Relaxed structures: P4/nmm BiOBr(001) on Pm-3m PbTiO3(100)

1 cell of BiOBr(001) on 1 of PbTiO3(100), with [010] along [010]; the film is strained by +0.1% and +0.1% in the plane and +0.4% along its normal. The learned potential PET-MAD placed the film on the substrate, for up to three pairs of terminations. DFT then relaxed up to 6 Å on each side of the interface, with the rest of the substrate held and the rest of the film rigid, and the same atoms of each slab alone.

The interface (6 Bi, 6 Br, 21 O, 5 Pb and 5 Ti atoms), relaxed in r2SCAN+rVV10:
43
Lattice="3.9296 0 0 0 3.9296 0 0 0 56" pbc="T T F"
Pb 0.438 0.048 6.837
O 1.829 1.958 6.822
O 3.89 1.934 8.743
Ti 2.093 1.986 8.696
O 1.842 3.921 8.705
O 1.879 1.951 10.719
Pb 0.21 0.032 10.751
O 1.965 0 12.679
O 0 1.965 12.679
Ti 1.965 1.965 12.679
Pb 0 0 14.644
O 1.965 1.965 14.644
O 1.965 0 16.609
O 0 1.965 16.609
Ti 1.965 1.965 16.609
Pb 0 0 18.574
O 1.965 1.965 18.574
O 0.034 1.923 20.522
Ti 1.9 2.029 20.499
O 2.007 3.897 20.522
O 2.015 1.915 22.519
Pb 3.827 0.102 22.649
Ti 1.888 2.042 24.352
O 0.05 1.911 24.471
O 2.019 3.88 24.471
Br 2.03 1.901 27.28
Bi 0.067 3.864 28.803
O 0.065 1.903 30.047
O 2.029 3.86 30.047
Bi 2.03 1.896 31.286
Br 0.064 3.863 32.828
Br 2.028 1.898 35.403
Bi 0.064 3.863 36.954
O 0.064 1.897 38.202
O 2.028 3.864 38.204
Bi 2.028 1.898 39.451
Br 0.064 3.863 41.003
Br 2.028 1.898 43.578
Bi 0.059 3.863 45.111
O 0.061 1.897 46.352
O 2.026 3.864 46.356
Bi 2.022 1.896 47.595
Br 0.061 3.866 49.183

The strained slab of P4/nmm BiOBr(001) alone (6 Bi, 6 Br and 6 O atoms), relaxed in r2SCAN+rVV10:
18
Lattice="3.9296 0 0 0 3.9296 0 0 0 35.84" pbc="T T F"
Br 2.021 1.908 6.937
Bi 0.053 3.869 8.527
O 0.056 1.907 9.767
O 2.021 3.87 9.766
Bi 2.021 1.908 11.01
Br 0.058 3.869 12.547
Br 2.022 1.904 15.122
Bi 0.058 3.869 16.674
O 0.058 1.903 17.922
O 2.022 3.87 17.923
Bi 2.022 1.904 19.171
Br 0.058 3.869 20.723
Br 2.022 1.904 23.297
Bi 0.053 3.87 24.83
O 0.055 1.903 26.072
O 2.02 3.87 26.076
Bi 2.016 1.902 27.314
Br 0.056 3.872 28.903

The interface (6 Bi, 6 Br, 21 O, 5 Pb and 5 Ti atoms), relaxed in r2SCAN+rVV10:
43
Lattice="3.9296 0 0 0 3.9296 0 0 0 56" pbc="T T F"
O 2.028 0.051 6.657
O 0.057 2.022 6.653
Ti 1.885 1.895 6.797
Pb 3.807 3.829 8.489
O 2.018 2.011 8.622
O 2.021 0.035 10.622
Ti 1.895 1.903 10.642
O 0.043 2.012 10.62
Pb 0 0 12.562
O 1.965 1.965 12.562
O 1.965 0 14.527
O 0 1.965 14.527
Ti 1.965 1.965 14.527
Pb 0 0 16.492
O 1.965 1.965 16.492
O 1.965 0 18.457
O 0 1.965 18.457
Ti 1.965 1.965 18.457
O 1.983 2.046 20.416
Pb 3.889 3.742 20.377
O 1.999 0.043 22.4
Ti 1.946 1.85 22.44
O 0.011 2.087 22.426
O 1.978 2.106 24.32
Pb 3.876 3.522 24.285
Br 0.001 1.8 27.451
Bi 1.965 3.758 29.009
O 1.966 1.798 30.253
O 0 3.761 30.252
Bi 0.001 1.796 31.489
Br 1.966 3.762 33.04
Br 0.001 1.797 35.615
Bi 1.966 3.762 37.167
O 1.966 1.796 38.414
O 0.001 3.763 38.416
Bi 0.001 1.797 39.664
Br 1.966 3.762 41.216
Br 0.001 1.797 43.79
Bi 1.962 3.763 45.323
O 1.964 1.796 46.564
O 3.928 3.763 46.568
Bi 3.924 1.795 47.807
Br 1.964 3.765 49.396
